Relaxed structures: Fm-3m HoTe(100) on Im-3m W(100)

5 cells of HoTe(100) on 9 of W(100), with [031] along [001]; the film is strained by −1.6% and −1.6% in the plane and +0.5% along its normal. The learned potential PET-MAD placed the film on the substrate, for up to three pairs of terminations. DFT then relaxed up to 6 Å on each side of the interface, with the rest of the substrate held and the rest of the film rigid, and the same atoms of each slab alone.

The interface (20 Ho, 20 Te and 72 W atoms), relaxed in r2SCAN+rVV10:
112
Lattice="9.4765 0 0 0 9.4765 0 0 0 38.4" pbc="T T F"
W 1.586 1.579 7.63
W 4.745 1.579 7.63
W 7.904 1.579 7.63
W 1.586 4.738 7.63
W 4.745 4.738 7.63
W 7.904 4.738 7.63
W 1.586 7.897 7.63
W 4.745 7.897 7.63
W 7.904 7.897 7.63
W 0.002 0.001 9.025
W 3.161 0.001 9.025
W 6.32 0.001 9.025
W 0.002 3.159 9.025
W 3.161 3.159 9.025
W 6.32 3.159 9.025
W 0.002 6.318 9.025
W 3.161 6.318 9.025
W 6.32 6.318 9.025
W 1.58 1.579 10.676
W 4.739 1.579 10.676
W 7.898 1.579 10.676
W 1.58 4.738 10.676
W 4.739 4.738 10.676
W 7.898 4.738 10.676
W 1.58 7.897 10.676
W 4.739 7.897 10.676
W 7.898 7.897 10.676
W 0 0 12.219
W 3.159 0 12.219
W 6.318 0 12.219
W 0 3.159 12.219
W 3.159 3.159 12.219
W 6.318 3.159 12.219
W 0 6.318 12.219
W 3.159 6.318 12.219
W 6.318 6.318 12.219
W 1.583 1.585 13.811
W 4.737 1.587 13.822
W 7.891 1.583 13.811
W 1.586 4.74 13.821
W 4.738 4.739 13.833
W 7.89 4.737 13.821
W 1.585 7.894 13.811
W 4.739 7.891 13.821
W 7.893 7.892 13.811
W -0.001 0 15.318
W 3.166 0.001 15.357
W 6.31 0 15.357
W 0 3.167 15.357
W 3.162 3.162 15.391
W 6.315 3.163 15.391
W 0 6.311 15.357
W 3.161 6.314 15.391
W 6.314 6.316 15.391
W 1.571 1.581 16.952
W 4.717 1.585 17.006
W 7.896 1.573 16.951
W 4.737 4.739 17.019
W 7.892 4.718 17.006
W 1.583 4.76 17.005
W 1.579 7.906 16.952
W 4.758 7.893 17.005
W 7.904 7.898 16.951
W 6.323 0.005 18.402
W 9.473 0.004 18.353
W 0.006 3.154 18.404
W 9.471 6.324 18.403
W 3.151 9.471 18.403
W 6.288 3.122 18.529
W 3.123 3.191 18.529
W 6.352 6.288 18.528
W 3.19 6.355 18.529
Te 4.741 4.74 20.395
Te 6.877 1.201 20.751
Te 1.206 2.611 20.754
Te 8.282 6.868 20.756
Te 2.618 8.275 20.757
Ho 4.021 1.61 20.923
Ho 7.868 4.014 20.928
Ho 1.612 5.465 20.928
Ho 5.471 7.869 20.929
Ho 0.01 0 21.281
Ho 4.742 4.745 23.576
Ho 6.628 0.955 23.714
Ho 0.95 2.86 23.716
Ho 8.533 6.631 23.718
Ho 2.857 8.535 23.718
Te 3.794 1.924 24.108
Te 7.563 3.796 24.112
Te 1.921 5.693 24.112
Te 5.691 7.567 24.112
Te 0.004 0.007 24.249
Te 6.637 0.955 26.828
Te 0.951 2.85 26.828
Te 4.741 4.745 26.828
Te 8.532 6.64 26.828
Te 2.846 8.536 26.828
Ho 0.007 0.004 27.55
Ho 3.798 1.9 27.55
Ho 7.588 3.795 27.55
Ho 1.902 5.69 27.55
Ho 5.693 7.586 27.55
Ho 6.64 0.955 29.847
Ho 0.954 2.85 29.847
Ho 4.745 4.746 29.847
Ho 8.535 6.641 29.847
Ho 2.849 8.536 29.847
Te 0.007 0.008 30.66
Te 3.797 1.904 30.66
Te 7.588 3.799 30.66
Te 1.902 5.694 30.66
Te 5.692 7.589 30.66

The strained slab of Fm-3m HoTe(100) alone (20 Ho and 20 Te atoms), relaxed in r2SCAN+rVV10:
40
Lattice="9.4765 0 0 0 9.4765 0 0 0 24" pbc="T T F"
Te 6.633 0.955 6.931
Te 0.947 2.85 6.932
Te 4.737 4.746 6.93
Te 8.528 6.641 6.93
Te 2.842 8.537 6.931
Ho 9.475 0.007 7.681
Ho 3.791 1.903 7.681
Ho 7.58 3.799 7.681
Ho 1.895 5.694 7.681
Ho 5.685 7.588 7.681
Ho 6.632 0.956 10.016
Ho 0.946 2.851 10.017
Ho 4.738 4.747 10.015
Ho 8.528 6.641 10.015
Ho 2.842 8.535 10.016
Te 9.475 0.008 10.683
Te 3.789 1.903 10.683
Te 7.58 3.799 10.684
Te 1.894 5.694 10.684
Te 5.685 7.589 10.684
Te 6.63 0.959 13.303
Te 0.944 2.854 13.303
Te 4.735 4.749 13.303
Te 8.525 6.644 13.303
Te 2.839 8.54 13.303
Ho 0 0.008 14.026
Ho 3.791 1.904 14.026
Ho 7.582 3.799 14.026
Ho 1.896 5.694 14.026
Ho 5.686 7.59 14.026
Ho 6.633 0.959 16.322
Ho 0.948 2.854 16.322
Ho 4.738 4.75 16.322
Ho 8.529 6.645 16.322
Ho 2.843 8.54 16.322
Te 0 0.012 17.135
Te 3.791 1.908 17.135
Te 7.581 3.803 17.135
Te 1.895 5.698 17.135
Te 5.686 7.593 17.135
